Relaxed structures: Pm-3m VIr3(100) on Fm-3m TiN(100)

5 cells of VIr3(100) on 8 of TiN(100), with [02-1] along [001]; the film is strained by −0.4% and −0.4% in the plane and +0.3% along its normal. The learned potential PET-MAD placed the film on the substrate, for up to three pairs of terminations. DFT then relaxed up to 6 Å on each side of the interface, with the rest of the substrate held and the rest of the film rigid, and the same atoms of each slab alone.

The interface (60 Ir, 48 N, 48 Ti and 20 V atoms), relaxed in r2SCAN+rVV10:
176
Lattice="5.9858 5.9858 0 -5.9858 5.9858 0 0 0 40.32" pbc="T T F"
N -2.991 2.993 7.135
N 0.001 2.993 7.135
N -5.984 5.985 7.135
N -2.992 5.985 7.135
N 0.001 5.985 7.135
N 2.994 5.985 7.135
N -2.992 8.978 7.135
N 0.001 8.978 7.135
Ti -1.496 4.487 7.318
Ti 1.496 4.487 7.318
Ti -4.489 7.48 7.318
Ti -1.496 7.48 7.318
Ti 1.496 7.48 7.318
Ti 4.489 7.48 7.318
Ti -1.496 10.473 7.318
Ti 1.496 10.473 7.318
Ti -0.002 2.991 9.319
Ti 2.991 2.991 9.319
N -1.497 4.488 9.299
N 1.496 4.488 9.299
Ti -2.995 5.984 9.319
Ti -0.002 5.984 9.319
Ti 2.991 5.984 9.319
Ti 5.984 5.984 9.319
N -4.49 7.481 9.299
N -1.497 7.481 9.299
N 1.496 7.481 9.299
N 4.489 7.481 9.299
Ti -0.002 8.977 9.319
Ti 2.991 8.977 9.319
N -1.497 10.473 9.299
N 1.496 10.473 9.299
Ti 1.494 1.496 11.399
N -0.001 2.992 11.428
N 2.992 2.992 11.428
Ti -1.499 4.489 11.399
Ti 1.494 4.489 11.399
Ti 4.487 4.489 11.399
N -2.993 5.984 11.428
N -0.001 5.984 11.428
N 2.992 5.984 11.428
N 5.985 5.984 11.428
Ti -1.499 7.482 11.399
Ti 1.494 7.482 11.399
Ti 4.487 7.482 11.399
N -0.001 8.977 11.428
N 2.992 8.977 11.428
Ti 1.494 10.475 11.399
N -1.49 1.499 13.528
N 1.498 1.498 13.492
Ti -2.961 2.984 13.535
Ti 0.01 3.026 13.533
N -1.496 4.49 13.546
N 1.497 4.496 13.528
N 4.49 4.49 13.542
Ti 3.011 5.945 13.55
Ti -3 5.958 13.537
Ti -0.03 5.996 13.536
N -1.501 7.483 13.527
N 1.498 7.484 13.492
N 1.498 10.471 13.527
Ti 5.945 5.969 13.551
Ti -2.949 8.997 13.552
Ti -0.019 9.02 13.554
Ti -1.468 1.52 15.646
Ti 1.493 1.496 15.625
Ti -4.463 4.465 15.648
Ti 1.478 4.517 15.647
Ti -1.521 7.463 15.646
Ti 1.498 7.486 15.624
N -2.979 2.988 15.671
N 0.011 3.006 15.67
N 2.987 3.009 15.684
Ti -1.492 4.493 15.657
N -5.972 5.976 15.688
N -2.997 5.977 15.674
N -0.007 5.996 15.673
N 3.009 5.997 15.685
N -0.009 8.971 15.688
Ti -1.485 10.479 15.675
N 1.503 1.505 17.563
N 1.504 7.486 17.562
Ti 0.005 0.075 17.835
Ti 0.11 3.083 17.828
N -1.488 4.495 17.779
Ti -3.083 5.911 17.824
Ti 2.935 5.987 17.827
Ti -0.074 6.093 17.829
Ti -2.984 8.921 17.826
Ti 3.083 8.886 17.822
Ti 0.074 8.982 17.835
N -1.392 1.534 17.866
N 1.472 4.599 17.863
N -1.601 7.451 17.861
N 1.541 10.375 17.866
N -1.482 10.481 17.881
Ir -1.472 4.507 19.861
V -1.466 10.489 19.977
Ir 2.12 3.277 20.122
Ir -5.041 5.747 20.121
Ir 3.291 6.917 20.112
V -2.593 6.996 20.134
Ir -0.222 8.092 20.132
V 2.043 9.356 20.145
V -0.304 2.038 20.161
V 1.014 5.661 20.152
Ir -2.072 2.759 21.921
Ir 0.293 3.9 21.921
Ir -3.211 5.127 21.922
Ir -0.846 6.263 21.922
Ir -4.45 7.505 21.938
Ir 1.539 7.504 21.941
Ir 2.752 5.11 21.965
Ir 5.123 6.29 21.968
Ir -2.056 8.721 21.963
Ir 0.319 9.903 21.967
V -0.263 2.118 23.908
Ir 2.125 3.313 23.866
Ir -1.458 4.513 23.869
Ir -5.04 5.713 23.867
V 0.937 5.708 23.911
V -2.652 6.906 23.912
Ir 3.329 6.916 23.867
Ir -0.258 8.095 23.866
V 2.135 9.305 23.909
V -1.456 10.499 23.906
Ir -2.056 2.718 25.771
Ir 0.338 3.913 25.771
Ir -3.253 5.11 25.771
Ir 2.733 5.112 25.771
Ir -0.859 6.31 25.771
Ir 5.127 6.307 25.771
Ir -4.45 7.507 25.771
Ir 1.535 7.504 25.771
Ir -2.056 8.701 25.771
Ir 0.338 9.901 25.771
V -0.26 2.118 27.677
Ir 2.135 3.316 27.677
Ir -1.457 4.514 27.677
Ir -5.048 5.711 27.677
V 0.937 5.709 27.677
V -2.655 6.907 27.677
Ir 3.332 6.908 27.677
Ir -0.26 8.105 27.677
V 2.134 9.301 27.677
V -1.457 10.498 27.677
Ir -2.055 2.718 29.56
Ir 0.338 3.914 29.56
Ir -3.253 5.111 29.56
Ir 2.734 5.112 29.56
Ir -0.858 6.309 29.56
Ir 5.127 6.308 29.56
Ir -4.449 7.507 29.56
Ir 1.535 7.506 29.56
Ir -2.056 8.703 29.56
Ir 0.339 9.901 29.56
V -0.255 2.117 31.546
Ir 2.133 3.317 31.486
Ir -1.459 4.514 31.486
Ir -5.05 5.711 31.486
V 0.942 5.708 31.546
V -2.65 6.905 31.546
Ir 3.33 6.909 31.486
Ir -0.261 8.106 31.486
V 2.139 9.3 31.546
V -1.452 10.497 31.546
Ir -2.049 2.715 33.274
Ir 0.341 3.917 33.275
Ir -3.25 5.114 33.275
Ir 2.74 5.109 33.274
Ir -0.852 6.306 33.274
Ir 5.13 6.311 33.275
Ir -4.443 7.503 33.274
Ir 1.538 7.508 33.275
Ir -2.053 8.705 33.275
Ir 0.345 9.898 33.274

The strained slab of Pm-3m VIr3(100) alone (60 Ir and 20 V atoms), relaxed in r2SCAN+rVV10:
80
Lattice="5.9858 5.9858 0 -5.9858 5.9858 0 0 0 26.88" pbc="T T F"
V -0.21 2.149 6.913
Ir 2.184 3.345 6.889
Ir -1.407 4.542 6.889
Ir -4.999 5.739 6.889
V 0.988 5.74 6.913
V -2.604 6.937 6.913
Ir 3.382 6.936 6.889
Ir -0.21 8.133 6.889
V 2.185 9.332 6.913
V -1.407 10.529 6.913
Ir -2.006 2.747 8.727
Ir 0.388 3.944 8.727
Ir -3.203 5.141 8.727
Ir 2.783 5.141 8.727
Ir -0.809 6.338 8.727
Ir 5.177 6.338 8.727
Ir -4.4 7.535 8.727
Ir 1.586 7.535 8.727
Ir -2.006 8.732 8.727
Ir 0.388 9.93 8.727
V -0.209 2.148 10.685
Ir 2.184 3.345 10.65
Ir -1.407 4.543 10.65
Ir -4.999 5.74 10.65
V 0.988 5.74 10.685
V -2.604 6.937 10.685
Ir 3.381 6.937 10.65
Ir -0.21 8.134 10.65
V 2.185 9.331 10.685
V -1.407 10.528 10.685
Ir -2.006 2.748 12.549
Ir 0.388 3.942 12.549
Ir -3.203 5.139 12.549
Ir 2.783 5.142 12.549
Ir -0.809 6.339 12.549
Ir 5.177 6.337 12.549
Ir -4.4 7.536 12.549
Ir 1.585 7.534 12.549
Ir -2.006 8.731 12.549
Ir 0.388 9.931 12.549
V -0.21 2.148 14.455
Ir 2.185 3.346 14.455
Ir -1.407 4.543 14.455
Ir -4.998 5.74 14.455
V 0.987 5.739 14.455
V -2.604 6.936 14.455
Ir 3.382 6.938 14.455
Ir -0.21 8.135 14.455
V 2.184 9.331 14.455
V -1.407 10.528 14.455
Ir -2.005 2.748 16.338
Ir 0.388 3.944 16.338
Ir -3.203 5.141 16.338
Ir 2.784 5.142 16.338
Ir -0.808 6.339 16.338
Ir 5.177 6.338 16.338
Ir -4.399 7.536 16.338
Ir 1.586 7.535 16.338
Ir -2.006 8.732 16.338
Ir 0.39 9.931 16.338
V -0.205 2.146 18.324
Ir 2.183 3.347 18.264
Ir -1.408 4.544 18.264
Ir -5 5.741 18.264
V 0.992 5.738 18.324
V -2.6 6.935 18.324
Ir 3.38 6.938 18.264
Ir -0.211 8.135 18.264
V 2.189 9.329 18.324
V -1.402 10.527 18.324
Ir -1.999 2.744 20.052
Ir 0.391 3.946 20.053
Ir -3.2 5.143 20.053
Ir 2.79 5.139 20.052
Ir -0.802 6.336 20.052
Ir 5.18 6.341 20.053
Ir -4.393 7.533 20.052
Ir 1.589 7.538 20.053
Ir -2.003 8.735 20.053
Ir 0.395 9.927 20.052

The interface (60 Ir, 48 N, 48 Ti and 20 V atoms), relaxed in r2SCAN+rVV10:
176
Lattice="5.9858 5.9858 0 -5.9858 5.9858 0 0 0 40.32" pbc="T T F"
N -2.991 2.993 7.019
N 0.001 2.993 7.019
N -5.984 5.985 7.019
N -2.992 5.985 7.019
N 0.001 5.985 7.019
N 2.994 5.985 7.019
N -2.992 8.978 7.019
N 0.001 8.978 7.019
Ti -1.496 4.487 7.201
Ti 1.496 4.487 7.201
Ti -4.489 7.48 7.201
Ti -1.496 7.48 7.201
Ti 1.496 7.48 7.201
Ti 4.489 7.48 7.201
Ti -1.496 10.473 7.201
Ti 1.496 10.473 7.201
Ti -0.002 2.991 9.202
Ti 2.991 2.991 9.202
N -1.497 4.488 9.182
N 1.496 4.488 9.182
Ti -2.995 5.984 9.202
Ti -0.002 5.984 9.202
Ti 2.991 5.984 9.202
Ti 5.984 5.984 9.202
N -4.49 7.481 9.182
N -1.497 7.481 9.182
N 1.496 7.481 9.182
N 4.489 7.481 9.182
Ti -0.002 8.977 9.202
Ti 2.991 8.977 9.202
N -1.497 10.473 9.182
N 1.496 10.473 9.182
Ti 1.494 1.496 11.282
N -0.001 2.992 11.312
N 2.992 2.992 11.312
Ti -1.499 4.489 11.282
Ti 1.494 4.489 11.282
Ti 4.487 4.489 11.282
N -2.993 5.984 11.312
N -0.001 5.984 11.312
N 2.992 5.984 11.312
N 5.985 5.984 11.312
Ti -1.499 7.482 11.282
Ti 1.494 7.482 11.282
Ti 4.487 7.482 11.282
N -0.001 8.977 11.312
N 2.992 8.977 11.312
Ti 1.494 10.475 11.282
N 1.494 1.496 13.382
Ti -2.982 2.988 13.427
Ti 0.004 3.002 13.429
N -1.499 4.489 13.435
N 1.494 4.488 13.402
N 4.487 4.489 13.435
Ti -3.001 5.976 13.429
Ti -0.015 5.988 13.427
Ti 2.987 5.972 13.427
Ti 5.974 5.991 13.429
N -1.499 7.481 13.402
N 1.494 7.482 13.385
N 4.488 7.482 13.402
Ti -2.985 8.972 13.429
Ti 0.001 8.991 13.427
N 1.494 10.475 13.402
Ti 1.494 1.495 15.521
Ti 1.494 4.502 15.529
Ti -1.486 7.481 15.529
Ti 1.494 7.482 15.543
Ti 4.474 7.482 15.529
Ti 1.493 10.461 15.529
N -2.992 2.994 15.583
N -0.004 2.995 15.583
N 2.994 2.994 15.583
Ti -1.5 4.489 15.573
Ti 4.487 4.489 15.573
N -2.994 5.982 15.583
N -0.006 5.983 15.583
N 2.992 5.981 15.583
N 5.98 5.983 15.583
N -0.005 8.982 15.583
N 1.494 1.495 17.478
N 1.493 7.481 17.503
N 1.489 4.492 17.61
N -1.496 7.486 17.61
N 4.483 7.477 17.611
N 1.498 10.471 17.61
N -1.5 4.488 17.69
N 4.486 4.489 17.69
Ti -0.02 0.078 17.778
Ti 0.076 3.009 17.778
Ti 2.92 5.943 17.801
Ti -3.074 5.968 17.779
Ti -0.045 6.055 17.8
Ti -2.979 8.899 17.778
Ti 3.032 8.908 17.801
Ti 0.067 9.02 17.801
Ir -1.502 4.488 19.822
Ir 4.483 4.488 19.822
Ir -0.295 2.107 20.148
Ir 2.102 3.279 20.148
Ir -5.109 5.696 20.149
Ir -2.712 6.868 20.149
Ir 0.92 5.694 20.163
Ir 3.277 6.91 20.163
Ir -0.297 8.051 20.163
Ir 2.06 9.268 20.163
V 1.489 7.481 21.848
Ir 1.489 1.496 21.933
Ir -2.086 2.787 21.912
V 0.274 3.885 21.868
V -3.28 5.089 21.868
Ir 2.782 5.07 21.912
Ir -0.92 6.189 21.912
V 5.085 6.265 21.868
V -2.105 8.696 21.868
Ir 0.198 9.89 21.912
Ir -0.308 2.087 23.839
Ir 2.082 3.293 23.84
Ir -5.088 5.683 23.839
Ir 0.902 5.683 23.842
Ir -2.698 6.888 23.839
Ir 3.288 6.893 23.842
Ir -0.309 8.068 23.842
Ir 2.077 9.279 23.842
Ir -1.503 4.488 23.877
Ir 4.483 4.488 23.877
Ir 1.49 1.495 25.727
Ir -2.102 2.692 25.727
V 0.292 3.888 25.727
V -3.299 5.085 25.727
Ir 2.687 5.087 25.727
Ir -0.904 6.284 25.727
V 5.081 6.283 25.727
V 1.489 7.48 25.727
V -2.102 8.677 25.727
Ir 0.293 9.876 25.727
Ir -0.306 2.091 27.633
Ir 2.088 3.291 27.634
Ir -1.503 4.489 27.634
Ir 4.482 4.486 27.633
Ir -5.095 5.686 27.634
Ir 0.891 5.683 27.633
Ir -2.701 6.88 27.633
Ir 3.285 6.883 27.634
Ir -0.306 8.08 27.634
Ir 2.088 9.274 27.633
V 0.296 3.887 29.469
V -3.296 5.085 29.469
V 5.084 6.282 29.469
V 1.493 7.479 29.469
V -2.098 8.676 29.469
Ir 1.489 1.494 29.551
Ir -2.102 2.691 29.551
Ir 2.687 5.085 29.551
Ir -0.905 6.282 29.551
Ir 0.292 9.874 29.551
Ir -0.305 2.091 31.475
Ir 2.089 3.29 31.477
Ir -1.503 4.487 31.477
Ir 4.483 4.485 31.475
Ir -5.094 5.684 31.477
Ir 0.892 5.682 31.475
Ir -2.7 6.879 31.475
Ir 3.286 6.882 31.477
Ir -0.306 8.079 31.477
Ir 2.089 9.274 31.475
V 0.295 3.89 33.25
V -3.296 5.087 33.25
V 5.084 6.284 33.25
V 1.492 7.481 33.25
V -2.099 8.679 33.25
Ir -2.098 2.688 33.356
Ir 2.69 5.082 33.356
Ir -0.901 6.279 33.356
Ir -4.493 7.477 33.356
Ir 0.296 9.871 33.356

The strained slab of Pm-3m VIr3(100) alone (60 Ir and 20 V atoms), relaxed in r2SCAN+rVV10:
80
Lattice="5.9858 5.9858 0 -5.9858 5.9858 0 0 0 26.88" pbc="T T F"
Ir -0.31 2.092 6.827
Ir 2.085 3.289 6.827
Ir -1.507 4.486 6.827
Ir 4.478 4.487 6.827
Ir -5.098 5.683 6.827
Ir 0.887 5.684 6.827
Ir -2.704 6.881 6.827
Ir 3.282 6.88 6.827
Ir -0.309 8.077 6.827
Ir 2.084 9.275 6.827
V 0.289 3.887 8.495
V -3.303 5.085 8.495
V 5.078 6.282 8.495
V 1.486 7.479 8.495
V -2.105 8.676 8.495
Ir 1.485 1.494 8.642
Ir -2.106 2.691 8.642
Ir 2.683 5.085 8.642
Ir -0.909 6.282 8.642
Ir 0.288 9.874 8.642
Ir -0.31 2.092 10.547
Ir 2.084 3.289 10.547
Ir -1.507 4.487 10.547
Ir 4.479 4.486 10.546
Ir -5.099 5.684 10.547
Ir 0.887 5.684 10.547
Ir -2.704 6.881 10.546
Ir 3.281 6.881 10.547
Ir -0.31 8.078 10.547
Ir 2.084 9.275 10.547
Ir 1.486 1.494 12.423
Ir -2.105 2.691 12.423
V 0.288 3.887 12.423
V -3.303 5.084 12.423
Ir 2.683 5.086 12.423
Ir -0.908 6.283 12.423
V 5.077 6.281 12.423
V 1.485 7.479 12.423
V -2.106 8.676 12.423
Ir 0.289 9.874 12.423
Ir -0.31 2.09 14.329
Ir 2.084 3.29 14.33
Ir -1.507 4.487 14.33
Ir 4.478 4.484 14.329
Ir -5.099 5.684 14.33
Ir 0.887 5.682 14.329
Ir -2.705 6.879 14.329
Ir 3.281 6.881 14.33
Ir -0.31 8.079 14.33
Ir 2.084 9.273 14.329
Ir 1.485 1.493 16.247
Ir -2.106 2.69 16.247
V 0.292 3.886 16.165
V -3.299 5.083 16.165
Ir 2.683 5.084 16.247
Ir -0.909 6.281 16.247
V 5.081 6.28 16.165
V 1.489 7.478 16.165
V -2.102 8.675 16.165
Ir 0.288 9.873 16.247
Ir -0.309 2.09 18.171
Ir 2.085 3.289 18.173
Ir -1.507 4.486 18.173
Ir 4.479 4.484 18.171
Ir -5.098 5.683 18.173
Ir 0.888 5.681 18.171
Ir -2.703 6.878 18.171
Ir 3.282 6.88 18.173
Ir -0.31 8.078 18.173
Ir 2.085 9.272 18.171
V 0.291 3.889 19.946
V -3.3 5.086 19.946
V 5.08 6.283 19.946
V 1.488 7.48 19.946
V -2.103 8.677 19.946
Ir 1.489 1.489 20.052
Ir -2.102 2.687 20.052
Ir 2.687 5.081 20.052
Ir -0.905 6.278 20.052
Ir 0.292 9.87 20.052
